Relaxed structures from a DFT study of interstitial Ni at the As core of the 30° Shockley partial in GaAs (F-43m)

They can include metastable forms and reference structures, such as a clean host or a free molecule. Learned potentials proposed many of the starting structures, and made any amorphous part.

The defect in the dipole's cell (As288Ga288Ni, charge -1, net moment 1 μB), relaxed in r2SCAN:
577
Lattice="21.4436 -19.6645 0.9696 20.3312 19.6645 -0.8532 0 0 16.0337" pbc="T T T"
As 12.499 9.409 -0.367
Ga 28.73 10.247 -0.29
As 17.193 6.129 -0.191
As 24.155 6.126 -0.156
Ga 19.514 6.94 -0.156
Ga 26.461 6.946 -0.209
As 19.493 9.395 -0.167
As 26.433 9.399 -0.212
Ga 14.832 10.217 -0.239
Ga 21.811 10.212 -0.16
As 14.858 12.677 -0.209
Ga 24.136 13.492 -0.151
Ga 24.219 3.673 -0.103
As 21.821 12.668 -0.123
Ga 17.191 13.487 -0.133
As 24.178 15.947 -0.073
Ga 15.078 0.407 0.042
As 17.253 15.942 -0.046
Ga 19.585 16.774 -0.017
As 12.789 -0.436 0.074
Ga 12.935 -2.879 0.242
Ga 26.861 -2.859 0.23
As 10.653 -3.703 0.407
As 31.644 -3.585 0.39
Ga 10.685 -6.15 0.45
Ga 31.625 -6.067 0.489
As 8.389 -6.981 0.593
Ga 6.164 -2.893 0.717
Ga 34.001 -2.808 0.858
As 6.378 -0.433 0.892
Ga 4.077 0.413 0.962
As 41.208 -0.428 1.111
Ga 38.926 0.412 1.166
As 4.25 2.874 1.204
As 34.162 -0.366 1.279
Ga 6.603 3.679 1.27
As 6.649 6.141 1.368
Ga 34.491 3.745 1.503
As 34.531 6.186 1.531
Ga 8.991 6.931 1.543
Ga 11.331 10.256 1.61
As 11.389 2.811 1.659
As 32.191 2.995 1.671
As 13.683 6.121 1.715
Ga 29.911 7.001 1.666
As 29.892 9.441 1.688
Ga 13.716 3.657 1.784
Ga 27.68 3.681 1.845
As 27.624 6.137 1.786
Ga 16.011 6.939 1.798
Ga 22.992 6.935 1.848
As 16.001 9.398 1.779
As 22.963 9.388 1.84
Ga 18.328 10.212 1.834
Ga 25.272 10.203 1.803
As 25.265 12.651 1.841
As 30.043 -0.409 1.948
As 18.428 2.854 1.899
As 25.383 2.856 1.904
Ga 20.741 3.667 1.912
As 20.679 6.121 1.856
As 18.346 12.669 1.872
Ga 20.668 13.49 1.891
As 23.221 -0.422 2.039
Ga 11.6 0.382 2.045
Ga 18.55 0.404 2.042
Ga 25.52 0.403 2.002
As 20.722 15.946 1.976
Ga 23.043 16.782 1.954
As 16.242 -0.418 2.074
As 18.732 -16.789 2.208
Ga 21.047 -15.961 2.177
As 21.111 -13.505 2.249
Ga 21.104 -6.14 2.249
As 14.108 -3.708 2.235
As 21.045 -3.687 2.179
Ga 16.397 -2.868 2.187
Ga 23.357 -2.873 2.183
Ga 16.502 -12.671 2.307
Ga 23.433 -12.686 2.261
As 16.506 -10.222 2.325
As 23.454 -10.229 2.285
Ga 18.815 -9.408 2.284
Ga 25.78 -9.418 2.329
As 18.793 -6.955 2.262
As 25.771 -6.96 2.3
Ga 14.153 -6.156 2.324
As 28.053 -3.68 2.277
Ga 30.374 -2.822 2.315
Ga 11.869 -9.414 2.436
As 11.844 -6.962 2.446
Ga 28.096 -6.136 2.372
Ga 32.169 0.654 2.372
As 30.453 -10.256 2.477
As 32.795 -6.932 2.53
Ga 9.528 -2.962 2.463
Ga 7.236 -6.2 2.624
As 7.243 -3.765 2.702
Ga 35.137 -6.149 2.753
As 35.192 -3.692 2.841
Ga 37.549 -2.892 2.937
As 2.878 -0.417 2.949
Ga 0.582 0.416 3.016
Ga 7.46 0.409 2.98
As 9.638 -0.624 3.058
As 37.786 -0.439 3.15
Ga 35.505 0.363 3.246
As 7.763 2.847 3.298
As 35.619 2.851 3.456
Ga 33.379 6.998 3.547
Ga 10.141 3.59 3.59
As 10.16 6.077 3.588
As 12.495 9.406 3.643
Ga 31.085 3.849 3.684
As 31.052 6.264 3.674
Ga 12.49 6.93 3.692
Ga 28.734 10.211 3.72
As 14.922 2.843 3.834
As 28.843 2.862 3.836
As 17.189 6.123 3.819
As 24.158 6.121 3.85
Ga 26.464 6.943 3.797
As 19.49 9.391 3.841
As 26.429 9.392 3.797
Ga 14.828 10.22 3.771
Ga 21.808 10.208 3.849
As 14.85 12.683 3.802
As 21.916 2.851 3.925
Ga 17.246 3.667 3.884
Ga 24.218 3.668 3.902
Ga 19.511 6.936 3.853
As 21.815 12.664 3.886
Ga 17.183 13.489 3.879
Ga 24.128 13.484 3.862
As 24.164 15.94 3.94
As 19.754 -0.419 4.041
As 26.63 -0.423 4.048
Ga 22.052 0.399 4.028
Ga 28.914 0.381 3.972
As 17.24 15.945 3.973
Ga 19.571 16.777 3.994
As 12.798 -0.45 4.112
Ga 15.123 0.402 4.106
As 22.194 -16.786 4.171
Ga 17.581 -15.967 4.229
Ga 24.527 -15.962 4.183
As 17.572 -3.69 4.192
As 24.535 -3.695 4.211
Ga 19.874 -2.87 4.169
Ga 26.851 -2.867 4.246
As 17.644 -13.508 4.293
As 24.592 -13.504 4.265
Ga 19.955 -12.688 4.261
Ga 26.925 -12.69 4.331
As 19.971 -10.231 4.284
As 26.954 -10.227 4.349
Ga 15.349 -9.412 4.337
Ga 22.287 -9.414 4.285
As 15.327 -6.964 4.316
As 22.271 -6.959 4.262
Ga 17.631 -6.142 4.263
Ga 24.591 -6.148 4.289
Ga 12.979 -2.917 4.255
As 13.044 -10.228 4.414
As 29.3 -6.934 4.403
As 31.659 -3.584 4.394
Ga 29.288 -9.409 4.454
Ga 10.7 -6.26 4.518
Ga 31.63 -6.067 4.495
As 10.686 -3.8 4.468
As 8.382 -7.011 4.612
Ga 6.141 -2.892 4.737
Ga 34.039 -2.846 4.851
As 6.267 -0.43 4.932
Ga 32.251 0.65 4.855
Ni 10.672 -1.389 5.038
Ga 3.995 0.422 4.993
As 41.174 -0.422 5.12
Ga 38.88 0.411 5.196
As 4.232 2.878 5.22
As 34.371 -0.432 5.273
Ga 6.586 3.688 5.292
As 6.64 6.147 5.38
Ga 34.511 3.75 5.475
As 34.537 6.19 5.528
As 32.228 2.975 5.633
Ga 8.985 6.928 5.556
Ga 11.328 10.255 5.62
As 11.391 2.818 5.689
As 13.681 6.118 5.726
Ga 29.905 7 5.709
As 29.894 9.434 5.715
Ga 13.731 3.656 5.806
Ga 27.672 3.681 5.823
As 27.619 6.135 5.796
Ga 16.011 6.937 5.808
As 15.999 9.395 5.785
As 22.962 9.386 5.849
Ga 18.326 10.207 5.842
Ga 25.272 10.198 5.814
As 30.24 -0.351 5.943
As 18.441 2.856 5.906
As 25.376 2.854 5.913
Ga 20.751 3.67 5.919
As 20.684 6.122 5.863
Ga 22.996 6.935 5.854
As 25.26 12.647 5.853
As 18.343 12.663 5.878
Ga 20.662 13.485 5.899
Ga 18.616 0.408 6.037
Ga 25.484 0.4 6.036
As 20.711 15.94 5.98
Ga 23.026 16.778 5.966
As 16.335 -0.432 6.075
As 23.196 -0.425 6.058
As 18.72 -16.789 6.219
Ga 21.039 -15.961 6.187
As 21.043 -3.69 6.187
Ga 16.422 -2.886 6.198
Ga 23.353 -2.875 6.193
Ga 11.633 0.449 6.25
As 21.107 -13.504 6.258
Ga 16.507 -12.67 6.31
Ga 23.43 -12.684 6.27
As 16.508 -10.221 6.332
As 23.454 -10.226 6.294
Ga 18.816 -9.408 6.291
Ga 25.781 -9.412 6.342
As 18.792 -6.956 6.27
As 25.778 -6.951 6.31
Ga 14.179 -6.17 6.333
Ga 21.103 -6.142 6.257
As 14.131 -3.72 6.263
As 28.076 -3.66 6.283
Ga 30.401 -2.784 6.314
Ga 11.891 -9.48 6.446
Ga 28.106 -6.122 6.379
As 30.451 -10.259 6.486
As 11.898 -7.049 6.464
As 32.791 -6.933 6.541
Ga 7.233 -6.211 6.641
Ga 9.502 -3.015 6.617
As 7.212 -3.771 6.718
Ga 35.131 -6.148 6.772
As 35.175 -3.689 6.875
Ga 37.525 -2.878 6.954
As 2.823 -0.421 6.965
Ga 0.55 0.42 7.018
Ga 7.318 0.417 6.997
As 9.518 -0.58 7.233
As 37.703 -0.418 7.192
Ga 35.409 0.445 7.327
As 7.752 2.843 7.307
As 35.598 2.904 7.476
Ga 10.148 3.589 7.63
As 10.153 6.076 7.6
Ga 33.383 6.967 7.562
Ga 31.086 3.723 7.672
As 31.073 6.173 7.675
Ga 12.486 6.929 7.702
As 12.494 9.405 7.651
Ga 28.729 10.226 7.73
As 14.953 2.852 7.842
As 28.813 2.882 7.836
As 17.198 6.132 7.826
Ga 26.461 6.937 7.808
As 19.491 9.394 7.85
As 26.431 9.388 7.807
Ga 14.828 10.213 7.779
As 14.853 12.673 7.807
Ga 28.997 0.438 7.908
As 21.919 2.851 7.937
Ga 17.265 3.68 7.891
Ga 24.222 3.671 7.913
As 24.155 6.123 7.86
Ga 19.518 6.941 7.861
Ga 21.808 10.208 7.858
As 21.809 12.662 7.896
Ga 17.184 13.485 7.883
Ga 24.12 13.482 7.872
As 26.696 -0.411 8.027
As 17.242 15.939 7.97
As 24.143 15.934 7.95
Ga 19.569 16.774 8
As 12.962 -0.447 8.12
As 19.757 -0.42 8.066
Ga 15.212 0.411 8.062
Ga 22.047 0.399 8.051
As 22.186 -16.784 8.181
Ga 17.579 -15.959 8.243
Ga 24.517 -15.954 8.198
As 17.581 -3.697 8.211
As 24.54 -3.686 8.218
Ga 19.879 -2.872 8.181
Ga 26.86 -2.859 8.247
As 17.64 -13.502 8.304
As 24.587 -13.498 8.276
Ga 19.952 -12.683 8.271
Ga 26.923 -12.696 8.35
As 19.97 -10.227 8.294
Ga 15.349 -9.424 8.349
Ga 22.287 -9.411 8.294
As 15.332 -6.974 8.335
As 22.273 -6.955 8.271
Ga 17.634 -6.149 8.278
Ga 24.593 -6.142 8.296
Ga 12.981 -2.913 8.268
As 13.049 -10.259 8.439
As 26.953 -10.231 8.361
As 29.296 -6.935 8.413
As 31.644 -3.584 8.407
Ga 29.285 -9.41 8.464
Ga 10.734 -6.301 8.481
Ga 31.624 -6.066 8.506
As 10.751 -3.892 8.472
As 8.396 -7.005 8.618
Ga 6.111 -2.889 8.759
Ga 34.002 -2.806 8.875
As 6.159 -0.427 8.956
Ga 3.914 0.432 9.01
As 41.18 -0.427 9.124
Ga 38.905 0.413 9.179
As 4.221 2.88 9.232
As 34.168 -0.365 9.296
Ga 6.593 3.664 9.315
As 6.641 6.13 9.396
Ga 34.492 3.743 9.524
As 34.531 6.184 9.557
Ga 8.984 6.927 9.57
Ga 11.328 10.254 9.628
As 11.428 2.799 9.691
As 32.191 2.993 9.689
As 13.69 6.127 9.73
Ga 29.911 6.993 9.685
As 29.897 9.43 9.707
Ga 13.743 3.667 9.806
As 27.624 6.133 9.804
Ga 16.017 6.944 9.815
As 16.002 9.401 9.796
Ga 25.276 10.206 9.82
As 9.584 -0.646 9.861
As 18.444 2.858 9.916
As 25.382 2.855 9.923
Ga 20.751 3.673 9.928
Ga 27.68 3.677 9.863
As 20.686 6.125 9.872
Ga 22.997 6.939 9.865
As 22.966 9.39 9.857
Ga 18.327 10.212 9.852
As 18.339 12.667 9.889
As 25.27 12.654 9.855
Ga 20.659 13.486 9.91
As 30.043 -0.408 9.967
Ga 25.52 0.402 10.023
As 20.701 15.94 9.993
Ga 23.014 16.776 9.977
As 16.33 -0.421 10.09
As 23.22 -0.42 10.064
Ga 11.773 0.378 10.077
Ga 18.609 0.409 10.061
As 18.723 -16.789 10.225
Ga 21.036 -15.956 10.197
As 21.047 -3.687 10.201
Ga 16.422 -2.875 10.207
Ga 23.358 -2.872 10.203
As 21.105 -13.501 10.267
Ga 16.502 -12.672 10.327
Ga 23.426 -12.682 10.281
As 16.507 -10.223 10.348
As 23.45 -10.226 10.304
Ga 18.815 -9.408 10.304
As 18.794 -6.956 10.286
As 25.769 -6.958 10.319
Ga 14.17 -6.165 10.342
Ga 21.105 -6.14 10.269
As 14.135 -3.714 10.275
As 28.052 -3.678 10.295
Ga 30.373 -2.821 10.332
Ga 25.777 -9.416 10.351
Ga 28.094 -6.135 10.389
Ga 9.58 -3.032 10.444
Ga 32.172 0.653 10.39
As 30.45 -10.259 10.495
Ga 11.891 -9.47 10.462
As 11.89 -7.041 10.474
As 32.793 -6.933 10.547
Ga 7.242 -6.188 10.642
As 7.257 -3.749 10.708
Ga 35.135 -6.15 10.771
As 35.19 -3.692 10.859
Ga 7.506 0.356 10.912
Ga 37.546 -2.891 10.957
As 2.781 -0.424 10.988
Ga 0.515 0.421 11.047
As 37.787 -0.439 11.175
Ga 35.506 0.362 11.269
As 7.811 2.801 11.305
As 35.617 2.851 11.479
Ga 10.183 3.581 11.629
As 10.166 6.071 11.6
Ga 33.38 6.998 11.58
Ga 31.085 3.849 11.704
As 31.052 6.264 11.695
Ga 12.492 6.933 11.707
As 12.497 9.409 11.658
Ga 28.739 10.226 11.732
As 14.944 2.854 11.848
As 17.198 6.131 11.834
Ga 26.466 6.949 11.814
As 26.435 9.398 11.813
Ga 14.829 10.222 11.788
As 14.85 12.684 11.819
As 21.917 2.853 11.945
As 28.843 2.862 11.855
Ga 17.258 3.677 11.898
Ga 24.219 3.67 11.921
As 24.161 6.124 11.868
Ga 19.517 6.941 11.869
As 19.494 9.395 11.857
Ga 21.811 10.211 11.865
As 21.817 12.665 11.901
Ga 17.183 13.489 11.898
Ga 24.129 13.488 11.873
As 24.167 15.941 11.944
Ga 28.914 0.381 11.992
As 17.238 15.945 11.993
Ga 19.568 16.777 12.018
As 12.87 -0.438 12.12
As 19.757 -0.415 12.082
As 26.63 -0.422 12.069
Ga 15.138 0.406 12.056
Ga 22.053 0.402 12.058
As 22.179 -16.783 12.191
Ga 17.578 -15.967 12.25
Ga 24.514 -15.954 12.209
As 17.574 -3.687 12.224
As 24.534 -3.692 12.231
Ga 19.875 -2.867 12.192
As 17.643 -13.508 12.314
As 24.585 -13.498 12.285
Ga 19.953 -12.686 12.282
As 19.97 -10.229 12.306
Ga 22.286 -9.413 12.305
As 15.326 -6.959 12.348
As 22.27 -6.958 12.283
Ga 17.629 -6.139 12.289
Ga 24.589 -6.146 12.308
Ga 12.959 -2.893 12.263
Ga 26.85 -2.866 12.264
Ga 26.924 -12.697 12.358
As 26.954 -10.231 12.368
Ga 15.349 -9.408 12.361
As 29.299 -6.934 12.419
As 31.659 -3.584 12.412
As 13.047 -10.23 12.46
Ga 29.286 -9.408 12.472
Ga 10.718 -6.212 12.467
Ga 31.629 -6.067 12.512
As 10.703 -3.784 12.456
As 8.403 -6.998 12.616
Ga 6.14 -2.874 12.747
Ga 34.039 -2.847 12.87
As 6.256 -0.416 12.902
Ga 32.253 0.649 12.874
Ga 3.99 0.417 12.966
As 41.166 -0.424 13.167
Ga 38.875 0.41 13.231
As 4.239 2.871 13.226
As 34.373 -0.434 13.295
Ga 6.612 3.642 13.301
As 6.651 6.117 13.39
Ga 34.511 3.751 13.5
As 34.538 6.191 13.558
Ga 8.989 6.926 13.566
Ga 11.329 10.254 13.635
As 9.446 -0.567 13.727
As 11.421 2.799 13.7
As 32.228 2.975 13.652
As 13.69 6.128 13.738
Ga 29.906 7.012 13.725
As 29.892 9.448 13.731
Ga 13.729 3.666 13.811
Ga 27.672 3.686 13.841
As 27.62 6.142 13.813
Ga 16.016 6.944 13.822
As 16.005 9.402 13.802
Ga 25.276 10.209 13.828
As 18.435 2.858 13.926
As 25.377 2.857 13.931
Ga 20.746 3.671 13.938
As 20.684 6.124 13.881
Ga 22.996 6.938 13.871
As 22.967 9.391 13.865
Ga 18.33 10.212 13.858
As 18.349 12.667 13.895
As 25.272 12.658 13.86
Ga 20.67 13.489 13.915
As 30.242 -0.351 13.961
As 20.727 15.944 13.997
Ga 23.048 16.78 13.976
As 16.276 -0.414 14.095
As 23.194 -0.423 14.086
Ga 11.616 0.354 14.072
Ga 18.573 0.407 14.067
Ga 25.483 0.403 14.058
As 18.718 -16.79 14.239
Ga 21.036 -15.96 14.209
As 21.042 -3.687 14.21
Ga 16.4 -2.866 14.216
Ga 23.352 -2.873 14.213
As 21.106 -13.504 14.279
Ga 16.507 -12.667 14.331
Ga 23.428 -12.683 14.292
As 23.455 -10.225 14.313
Ga 18.815 -9.405 14.313
As 18.79 -6.953 14.294
As 25.779 -6.951 14.326
Ga 21.101 -6.14 14.279
As 14.109 -3.697 14.281
As 28.076 -3.66 14.3
Ga 30.402 -2.784 14.331
As 16.507 -10.219 14.355
Ga 25.782 -9.41 14.358
Ga 14.155 -6.147 14.352
Ga 28.106 -6.122 14.396
Ga 9.528 -2.864 14.433
As 30.452 -10.26 14.499
Ga 11.876 -9.422 14.473
As 11.858 -6.98 14.479
As 32.791 -6.933 14.558
Ga 7.243 -6.181 14.637
As 7.26 -3.747 14.704
Ga 35.132 -6.148 14.79
As 35.176 -3.69 14.894
Ga 7.575 0.374 14.922
Ga 37.527 -2.88 14.976
As 2.882 -0.421 14.985
Ga 0.595 0.416 15.048
As 37.703 -0.42 15.223
As 7.792 2.824 15.323
Ga 35.41 0.443 15.351
As 35.601 2.9 15.495
Ga 10.157 3.605 15.611
As 10.164 6.087 15.606
Ga 33.375 6.99 15.581
Ga 31.086 3.729 15.689
As 31.072 6.181 15.691
Ga 12.493 6.935 15.713
Ga 28.999 0.44 15.924
As 14.93 2.855 15.855
As 28.814 2.885 15.852
Ga 17.248 3.674 15.908
As 26.7 -0.41 16.044
As 21.915 2.852 15.955
As 19.727 -0.418 16.09
Ga 22.027 0.4 16.072
As 22.199 -16.786 16.195
Ga 24.532 -15.962 16.206
As 17.565 -3.687 16.226
As 24.543 -3.686 16.235
Ga 19.867 -2.869 16.2
Ga 17.581 -15.961 16.263
As 17.642 -13.503 16.323
As 24.595 -13.504 16.291
Ga 19.954 -12.684 16.29
As 19.973 -10.228 16.312
Ga 22.289 -9.411 16.312
As 15.317 -6.963 16.349
As 22.275 -6.955 16.288
Ga 17.621 -6.14 16.295
Ga 24.595 -6.141 16.313
Ga 26.931 -12.701 16.352
As 26.956 -10.234 16.371
Ga 15.343 -9.412 16.366
As 29.297 -6.937 16.429
As 13.036 -10.227 16.458
Ga 29.288 -9.412 16.477
